Relaxed structures from a DFT study of interstitial W at the Frank partial of interstitial type in Si (Fd-3m)

They can include metastable forms and reference structures, such as a clean host or a free molecule. Learned potentials proposed many of the starting structures, and made any amorphous part.

The defect in the dipole's cell (Si624W, charge +1, net moment 1 μB), relaxed in r2SCAN:
625
Lattice="20.0514 -20.3168 -0.0005 20.2121 20.3168 -0.0013 0 0 15.3992" pbc="T T T"
Si 25.353 -12.404 0.014
Si 25.366 -10.064 0.043
Si 18.646 -9.761 0.02
Si 14.118 -9.155 0.011
Si 20.894 -9.017 0.033
Si 14.135 -6.764 0.044
Si 23.333 5.914 0.05
Si 25.566 6.791 0.03
Si 18.801 9.015 0.03
Si 25.582 9.185 -0.001
Si 21.048 9.768 0.012
Si 14.325 10.041 0.046
Si 14.339 12.382 0.011
Si 27.651 -9.543 0.078
Si 27.649 -7.166 0.079
Si 20.915 -6.666 0.062
Si 29.926 -6.639 0.056
Si 23.191 -5.984 0.071
Si 16.37 -5.896 0.062
Si 29.969 -4.276 0.06
Si 23.226 -3.609 0.097
Si 16.384 -3.516 0.107
Si 25.508 -2.908 0.104
Si 11.799 -2.808 0.119
Si 18.663 -2.739 0.108
Si 21.041 2.749 0.103
Si 27.87 2.865 0.069
Si 23.32 3.533 0.088
Si 16.455 3.599 0.122
Si 16.498 5.974 0.085
Si 9.777 6.553 0.119
Si 18.776 6.664 0.064
Si 12.042 7.131 0.103
Si 12.041 9.512 0.078
Si 25.423 -0.483 0.176
Si 18.714 -0.367 0.169
Si 27.62 0.346 0.196
Si 20.99 0.377 0.154
Si 14.167 2.889 0.154
Si 9.757 4.158 0.17
Si 14.177 0.47 0.267
Si 11.914 -0.295 0.423
Si 8.293 -1.336 1.48
Si 6.004 -1.135 1.611
Si 29.057 -0.894 1.616
Si 31.291 1.446 1.627
Si 5.947 1.126 1.669
Si 33.584 1.14 1.749
Si 19.729 -19.149 1.782
Si 6.384 -4.761 1.848
Si 8.502 -3.63 1.846
Si 35.712 -1.93 1.836
Si 33.556 -1.125 1.845
Si 3.837 1.954 1.76
Si 37.792 1.98 1.777
Si 22.128 16.007 1.845
Si 22.07 18.348 1.753
Si 19.92 19.157 1.784
Si 24.115 -16.064 1.881
Si 17.556 -15.995 1.865
Si 19.751 -15.205 1.875
Si 26.44 -13.257 1.94
Si 13.09 -13.165 1.886
Si 19.75 -12.875 1.908
Si 15.274 -12.21 1.904
Si 21.984 -12.152 1.922
Si 15.278 -9.857 1.934
Si 10.81 -9.56 1.901
Si 17.507 -9.01 1.949
Si 10.855 -7.183 1.893
Si 33.374 -4.769 1.877
Si 35.646 -4.246 1.877
Si 28.862 -3.26 1.905
Si 31.208 3.754 1.852
Si 6.359 4.735 1.901
Si 33.331 4.834 1.86
Si 28.843 7.232 1.9
Si 22.197 9.031 1.939
Si 28.887 9.609 1.897
Si 24.424 9.892 1.92
Si 17.707 12.148 1.918
Si 24.431 12.249 1.889
Si 19.939 12.881 1.899
Si 13.255 13.229 1.941
Si 26.612 13.23 1.871
Si 19.936 15.212 1.864
Si 28.738 -10.451 2.009
Si 22.003 -9.819 1.955
Si 24.277 -9.201 1.97
Si 31.002 -7.512 1.997
Si 24.29 -6.842 1.992
Si 17.522 -6.65 1.983
Si 26.566 -6.24 2.001
Si 12.979 -6.024 1.973
Si 19.784 -5.881 1.993
Si 26.587 -3.844 2.016
Si 12.968 -3.589 2.034
Si 19.816 -3.518 2.028
Si 22.104 -2.791 2.033
Si 15.23 -2.735 2.041
Si 17.6 2.795 2.049
Si 24.479 2.753 2.02
Si 19.888 3.527 2.026
Si 26.74 3.616 2.011
Si 19.92 5.891 1.991
Si 26.727 6.056 1.96
Si 13.109 6.199 2.031
Si 22.181 6.669 1.972
Si 15.39 6.818 2.007
Si 8.693 7.487 2.029
Si 15.413 9.18 1.974
Si 17.686 9.812 1.953
Si 10.955 10.425 2.009
Si 22.128 -0.415 2.088
Si 17.575 0.42 2.103
Si 24.393 0.358 2.115
Si 10.791 3.152 2.13
Si 13.071 3.793 2.07
Si 15.307 -0.341 2.165
Si 10.873 0.717 2.425
Si 8.82 -0.067 3.343
Si 5.021 -1.924 3.557
Si 7.144 1.595 3.589
Si 34.641 1.962 3.641
Si 20.746 -18.343 3.708
Si 2.864 -1.159 3.667
Si 36.813 -1.142 3.709
Si 30.778 0.488 3.669
Si 2.832 1.154 3.683
Si 36.793 1.174 3.694
Si 18.902 18.353 3.709
Si 20.828 -16.001 3.794
Si 23.045 -15.265 3.808
Si 16.469 -15.218 3.795
Si 23.077 -12.952 3.845
Si 16.434 -12.895 3.826
Si 18.647 -12.094 3.837
Si 11.96 -10.208 3.829
Si 9.707 -6.531 3.809
Si 5.179 -4.213 3.764
Si 9.726 -4.143 3.793
Si 32.33 -3.941 3.82
Si 32.265 -1.599 3.759
Si 7.441 3.879 3.823
Si 30.009 4.218 3.819
Si 34.508 4.256 3.788
Si 30.001 6.599 3.82
Si 32.136 7.75 3.818
Si 25.582 9.188 3.848
Si 27.74 10.262 3.822
Si 21.051 12.11 3.827
Si 27.784 12.625 3.801
Si 23.262 12.921 3.81
Si 16.618 12.952 3.841
Si 23.224 15.243 3.774
Si 16.651 15.266 3.807
Si 18.862 16.009 3.787
Si 25.357 -12.397 3.865
Si 25.371 -10.054 3.895
Si 18.652 -9.753 3.871
Si 27.659 -9.531 3.931
Si 14.123 -9.15 3.862
Si 20.901 -9.009 3.884
Si 27.633 -7.146 3.934
Si 14.137 -6.761 3.895
Si 20.926 -6.658 3.914
Si 29.896 -6.576 3.93
Si 23.206 -5.975 3.923
Si 16.373 -5.893 3.913
Si 30.011 -4.17 3.908
Si 23.257 -3.597 3.948
W 29.537 -1.521 3.885
Si 27.967 2.83 3.921
Si 23.323 3.533 3.938
Si 23.334 5.914 3.899
Si 16.498 5.974 3.935
Si 18.777 6.665 3.913
Si 25.566 6.795 3.878
Si 18.801 9.016 3.88
Si 12.04 9.511 3.93
Si 21.048 9.769 3.861
Si 14.325 10.042 3.899
Si 14.342 12.384 3.868
Si 16.386 -3.515 3.958
Si 25.554 -2.896 3.955
Si 11.799 -2.809 3.969
Si 18.665 -2.738 3.958
Si 25.609 -0.474 4.013
Si 18.717 -0.367 4.019
Si 20.994 0.377 4.006
Si 21.044 2.749 3.952
Si 14.167 2.89 4.004
Si 16.454 3.599 3.972
Si 9.755 4.159 4.021
Si 9.776 6.554 3.97
Si 12.041 7.131 3.953
Si 27.927 0.285 4.072
Si 14.175 0.47 4.118
Si 11.912 -0.295 4.274
Si 8.288 -1.336 5.33
Si 5.999 -1.134 5.46
Si 5.939 1.126 5.519
Si 19.736 -19.147 5.631
Si 35.794 -1.942 5.621
Si 33.667 -1.116 5.571
Si 33.771 1.151 5.584
Si 31.529 1.534 5.607
Si 3.827 1.954 5.611
Si 37.804 1.985 5.629
Si 22.069 18.35 5.601
Si 19.919 19.158 5.628
Si 24.113 -16.064 5.731
Si 17.559 -15.99 5.716
Si 19.755 -15.202 5.724
Si 13.105 -13.149 5.745
Si 10.856 -7.182 5.745
Si 6.383 -4.761 5.698
Si 35.646 -4.249 5.733
Si 8.501 -3.63 5.695
Si 33.352 4.856 5.733
Si 28.888 9.613 5.748
Si 24.431 12.25 5.739
Si 19.939 12.881 5.749
Si 26.612 13.23 5.722
Si 19.937 15.212 5.715
Si 22.129 16.008 5.694
Si 26.44 -13.256 5.79
Si 19.755 -12.871 5.759
Si 15.286 -12.2 5.758
Si 21.989 -12.146 5.773
Si 15.284 -9.849 5.786
Si 22.01 -9.811 5.806
Si 10.811 -9.559 5.753
Si 24.285 -9.188 5.822
Si 17.512 -9.005 5.8
Si 24.303 -6.826 5.848
Si 17.526 -6.646 5.833
Si 12.979 -6.024 5.824
Si 19.789 -5.876 5.843
Si 33.363 -4.758 5.777
Si 26.758 3.609 5.836
Si 31.231 3.806 5.76
Si 6.358 4.736 5.751
Si 19.92 5.891 5.84
Si 26.734 6.052 5.797
Si 22.182 6.669 5.821
Si 28.843 7.237 5.75
Si 22.198 9.031 5.788
Si 15.413 9.18 5.825
Si 17.686 9.813 5.802
Si 24.424 9.892 5.77
Si 17.707 12.149 5.769
Si 13.257 13.237 5.793
Si 28.739 -10.447 5.862
Si 31.001 -7.497 5.852
Si 26.582 -6.214 5.868
Si 26.605 -3.809 5.887
Si 12.968 -3.589 5.884
Si 19.824 -3.513 5.875
Si 22.117 -2.788 5.878
Si 15.23 -2.735 5.89
Si 22.172 -0.413 5.913
Si 24.458 0.353 5.93
Si 17.601 2.795 5.898
Si 24.498 2.75 5.855
Si 19.89 3.527 5.874
Si 13.069 3.793 5.92
Si 13.109 6.199 5.881
Si 15.389 6.818 5.857
Si 8.693 7.49 5.879
Si 10.954 10.436 5.85
Si 28.869 -3.156 5.958
Si 15.308 -0.341 6.014
Si 17.576 0.42 5.951
Si 10.789 3.152 5.979
Si 29.084 -0.782 6.3
Si 10.868 0.715 6.275
Si 8.814 -0.067 7.192
Si 5.019 -1.923 7.408
Si 30.969 0.126 7.375
Si 7.139 1.595 7.438
Si 2.861 -1.158 7.518
Si 2.825 1.155 7.538
Si 34.711 1.956 7.523
Si 20.736 -18.344 7.569
Si 20.825 -16.002 7.646
Si 5.178 -4.211 7.613
Si 9.725 -4.143 7.643
Si 32.589 -1.575 7.552
Si 36.81 -1.145 7.551
Si 36.846 1.169 7.569
Si 34.527 4.249 7.648
Si 23.224 15.244 7.624
Si 18.865 16.009 7.638
Si 18.901 18.353 7.555
Si 23.043 -15.266 7.659
Si 16.48 -15.215 7.651
Si 23.076 -12.952 7.695
Si 16.44 -12.894 7.68
Si 25.356 -12.397 7.716
Si 18.652 -12.092 7.689
Si 11.957 -10.211 7.682
Si 25.372 -10.054 7.745
Si 18.654 -9.752 7.722
Si 14.121 -9.152 7.714
Si 20.902 -9.008 7.734
Si 14.137 -6.762 7.746
Si 9.706 -6.531 7.66
Si 32.267 -3.868 7.675
Si 7.441 3.879 7.672
Si 29.967 4.228 7.685
Si 23.337 5.911 7.744
Si 29.983 6.606 7.681
Si 25.571 6.787 7.722
Si 32.129 7.745 7.671
Si 18.801 9.016 7.729
Si 25.584 9.183 7.695
Si 21.047 9.769 7.71
Si 14.325 10.042 7.749
Si 27.74 10.261 7.674
Si 21.051 12.11 7.676
Si 14.34 12.383 7.72
Si 27.783 12.625 7.652
Si 23.262 12.923 7.659
Si 16.616 12.953 7.691
Si 16.654 15.267 7.662
Si 27.657 -9.527 7.782
Si 27.657 -7.146 7.788
Si 20.925 -6.657 7.765
Si 29.926 -6.579 7.793
Si 23.204 -5.971 7.776
Si 16.373 -5.893 7.762
Si 29.963 -4.19 7.811
Si 23.247 -3.594 7.805
Si 16.388 -3.514 7.806
Si 25.533 -2.889 7.82
Si 11.799 -2.809 7.818
Si 18.669 -2.737 7.805
Si 21.017 0.376 7.837
Si 21.051 2.748 7.796
Si 27.916 2.858 7.78
Si 23.331 3.529 7.778
Si 16.454 3.599 7.82
Si 16.498 5.973 7.783
Si 9.776 6.554 7.819
Si 18.776 6.666 7.761
Si 12.04 7.135 7.8
Si 12.039 9.517 7.777
Si 25.562 -0.464 7.888
Si 18.731 -0.366 7.858
Si 14.166 2.888 7.852
Si 9.755 4.158 7.87
Si 27.829 0.335 7.979
Si 14.173 0.469 7.964
Si 11.911 -0.296 8.121
Si 8.282 -1.336 9.18
Si 5.992 -1.135 9.314
Si 31.437 1.394 9.323
Si 5.937 1.126 9.37
Si 33.713 1.156 9.416
Si 19.738 -19.149 9.504
Si 6.382 -4.759 9.547
Si 8.5 -3.629 9.545
Si 35.863 -1.951 9.504
Si 33.767 -1.106 9.479
Si 3.825 1.952 9.464
Si 37.805 1.981 9.516
Si 22.13 16.008 9.546
Si 22.066 18.35 9.453
Si 19.915 19.157 9.482
Si 24.112 -16.065 9.581
Si 17.562 -15.992 9.572
Si 19.756 -15.203 9.578
Si 26.44 -13.257 9.639
Si 13.089 -13.188 9.592
Si 19.755 -12.871 9.611
Si 15.272 -12.219 9.607
Si 21.99 -12.146 9.624
Si 15.277 -9.864 9.635
Si 10.809 -9.559 9.605
Si 17.506 -9.013 9.649
Si 10.855 -7.183 9.595
Si 33.338 -4.742 9.6
Si 35.631 -4.252 9.582
Si 31.202 3.693 9.576
Si 6.357 4.735 9.601
Si 33.321 4.805 9.577
Si 28.835 7.239 9.611
Si 22.197 9.031 9.636
Si 28.885 9.614 9.604
Si 24.423 9.892 9.616
Si 17.707 12.149 9.618
Si 24.429 12.25 9.587
Si 19.939 12.881 9.599
Si 13.255 13.248 9.639
Si 26.61 13.233 9.571
Si 19.939 15.213 9.567
Si 28.74 -10.45 9.71
Si 22.011 -9.81 9.656
Si 24.287 -9.186 9.671
Si 31.006 -7.513 9.706
Si 24.309 -6.823 9.696
Si 17.521 -6.652 9.683
Si 26.59 -6.208 9.713
Si 12.978 -6.024 9.673
Si 19.784 -5.88 9.693
Si 26.631 -3.799 9.731
Si 12.968 -3.59 9.732
Si 19.816 -3.517 9.727
Si 22.104 -2.788 9.731
Si 15.23 -2.735 9.738
Si 17.601 2.795 9.744
Si 24.478 2.751 9.712
Si 19.89 3.527 9.718
Si 26.733 3.62 9.698
Si 19.92 5.891 9.687
Si 26.722 6.059 9.656
Si 13.11 6.196 9.727
Si 22.181 6.668 9.666
Si 15.39 6.816 9.706
Si 8.693 7.488 9.729
Si 15.414 9.178 9.674
Si 17.687 9.813 9.652
Si 10.957 10.427 9.706
Si 28.91 -3.158 9.755
Si 22.145 -0.412 9.772
Si 17.577 0.419 9.79
Si 24.418 0.352 9.795
Si 10.79 3.15 9.828
Si 13.071 3.791 9.767
Si 15.308 -0.341 9.858
Si 28.846 -0.708 10.011
Si 10.872 0.715 10.123
Si 8.819 -0.067 11.04
Si 30.835 0.062 11.126
Si 5.009 -1.923 11.262
Si 7.144 1.594 11.286
Si 20.744 -18.347 11.431
Si 32.522 -1.591 11.367
Si 2.848 -1.161 11.377
Si 36.841 -1.144 11.432
Si 2.83 1.152 11.395
Si 36.776 1.168 11.429
Si 34.613 1.938 11.387
Si 18.924 18.353 11.426
Si 20.828 -16.004 11.498
Si 23.045 -15.267 11.509
Si 16.465 -15.227 11.501
Si 23.076 -12.953 11.545
Si 16.43 -12.904 11.53
Si 18.643 -12.099 11.539
Si 11.957 -10.222 11.53
Si 9.706 -6.528 11.508
Si 5.179 -4.211 11.464
Si 9.725 -4.14 11.492
Si 32.252 -3.887 11.519
Si 7.441 3.878 11.521
Si 29.967 4.176 11.514
Si 34.506 4.236 11.5
Si 29.991 6.57 11.521
Si 32.125 7.73 11.516
Si 25.578 9.191 11.545
Si 27.734 10.27 11.523
Si 21.05 12.11 11.527
Si 27.781 12.631 11.501
Si 23.261 12.921 11.51
Si 16.618 12.951 11.542
Si 23.226 15.243 11.475
Si 16.648 15.265 11.507
Si 18.861 16.009 11.488
Si 25.356 -12.399 11.565
Si 25.372 -10.056 11.594
Si 18.649 -9.758 11.571
Si 27.657 -9.533 11.63
Si 14.118 -9.158 11.562
Si 20.898 -9.012 11.583
Si 27.653 -7.151 11.633
Si 14.134 -6.767 11.594
Si 20.922 -6.662 11.614
Si 29.918 -6.577 11.634
Si 23.201 -5.976 11.624
Si 16.369 -5.897 11.611
Si 21.037 2.749 11.647
Si 27.896 2.835 11.63
Si 23.313 3.533 11.629
Si 23.329 5.914 11.595
Si 16.499 5.972 11.633
Si 18.778 6.665 11.612
Si 25.558 6.8 11.573
Si 12.044 7.123 11.648
Si 18.801 9.016 11.579
Si 12.044 9.499 11.622
Si 21.048 9.768 11.56
Si 14.325 10.043 11.595
Si 14.342 12.386 11.562
Si 29.937 -4.179 11.652
Si 23.243 -3.6 11.652
Si 16.381 -3.518 11.656
Si 25.531 -2.893 11.662
Si 11.8 -2.808 11.668
Si 18.658 -2.739 11.654
Si 18.708 -0.368 11.707
Si 20.98 0.377 11.684
Si 14.168 2.89 11.702
Si 16.456 3.598 11.67
Si 9.755 4.157 11.719
Si 9.777 6.551 11.668
Si 25.514 -0.472 11.754
Si 27.772 0.306 11.845
Si 14.179 0.471 11.814
Si 11.915 -0.295 11.971
Si 8.288 -1.336 13.027
Si 6 -1.135 13.159
Si 5.948 1.126 13.22
Si 31.267 1.293 13.187
Si 35.817 -1.947 13.347
Si 33.702 -1.123 13.308
Si 33.579 1.135 13.281
Si 3.838 1.953 13.312
Si 22.058 18.35 13.32
Si 19.718 -19.15 13.351
Si 24.114 -16.065 13.431
Si 17.559 -15.997 13.419
Si 19.753 -15.206 13.426
Si 13.074 -13.206 13.441
Si 10.808 -9.559 13.449
Si 10.855 -7.183 13.442
Si 6.383 -4.759 13.399
Si 33.338 -4.753 13.44
Si 35.627 -4.253 13.427
Si 8.502 -3.629 13.395
Si 37.779 1.975 13.358
Si 31.17 3.63 13.424
Si 33.293 4.779 13.424
Si 28.835 7.235 13.441
Si 28.884 9.612 13.444
Si 24.43 12.249 13.439
Si 26.61 13.233 13.422
Si 19.939 15.213 13.414
Si 22.129 16.008 13.395
Si 19.904 19.156 13.36
Si 26.439 -13.26 13.488
Si 19.752 -12.874 13.459
Si 15.26 -12.231 13.455
Si 21.987 -12.149 13.472
Si 15.271 -9.872 13.484
Si 22.008 -9.813 13.504
Si 24.284 -9.191 13.52
Si 17.5 -9.019 13.498
Si 31.01 -7.541 13.529
Si 24.304 -6.827 13.545
Si 17.516 -6.658 13.532
Si 12.978 -6.024 13.522
Si 19.777 -5.886 13.541
Si 26.715 3.629 13.534
Si 6.359 4.733 13.45
Si 19.919 5.89 13.54
Si 26.716 6.065 13.498
Si 22.18 6.668 13.52
Si 22.196 9.031 13.488
Si 15.414 9.179 13.522
Si 17.687 9.813 13.503
Si 24.422 9.892 13.471
Si 10.959 10.408 13.543
Si 17.706 12.149 13.471
Si 19.938 12.881 13.451
Si 13.255 13.238 13.484
Si 28.739 -10.457 13.557
Si 26.587 -6.217 13.559
Si 26.62 -3.807 13.577
Si 12.967 -3.589 13.583
Si 19.807 -3.523 13.574
Si 28.909 -3.186 13.611
Si 22.091 -2.793 13.575
Si 15.229 -2.735 13.589
Si 22.096 -0.416 13.614
Si 17.577 0.42 13.648
Si 24.345 0.351 13.631
Si 17.6 2.795 13.598
Si 24.46 2.751 13.56
Si 19.888 3.527 13.574
Si 13.072 3.792 13.619
Si 13.11 6.198 13.58
Si 15.391 6.817 13.555
Si 8.692 7.484 13.577
Si 15.308 -0.341 13.712
Si 10.791 3.151 13.678
Si 28.767 -0.72 13.841
Si 10.874 0.715 13.973
Si 8.822 -0.069 14.89
Si 5.026 -1.924 15.109
Si 30.74 -0.06 15.133
Si 7.149 1.595 15.138
Si 32.512 -1.613 15.234
Si 2.87 -1.159 15.222
Si 2.835 1.153 15.236
Si 34.571 1.926 15.221
Si 20.749 -18.345 15.265
Si 20.827 -16.003 15.346
Si 16.464 -15.229 15.344
Si 5.179 -4.212 15.315
Si 9.726 -4.142 15.342
Si 36.757 -1.149 15.303
Si 36.742 1.165 15.267
Si 29.953 4.203 15.346
Si 34.507 4.229 15.335
Si 23.225 15.242 15.325
Si 18.862 16.011 15.335
Si 18.863 18.356 15.288
Si 23.044 -15.268 15.358
Si 23.074 -12.956 15.394
Si 16.427 -12.906 15.375
Si 18.641 -12.102 15.386
Si 11.955 -10.214 15.376
Si 9.706 -6.531 15.358
Si 32.267 -3.911 15.369
Si 7.443 3.879 15.372
Si 29.982 6.591 15.359
Si 32.122 7.741 15.362
Si 27.739 10.261 15.371
Si 21.051 12.109 15.377
Si 27.783 12.625 15.35
Si 23.262 12.921 15.36
Si 16.614 12.954 15.394
Si 16.653 15.269 15.351
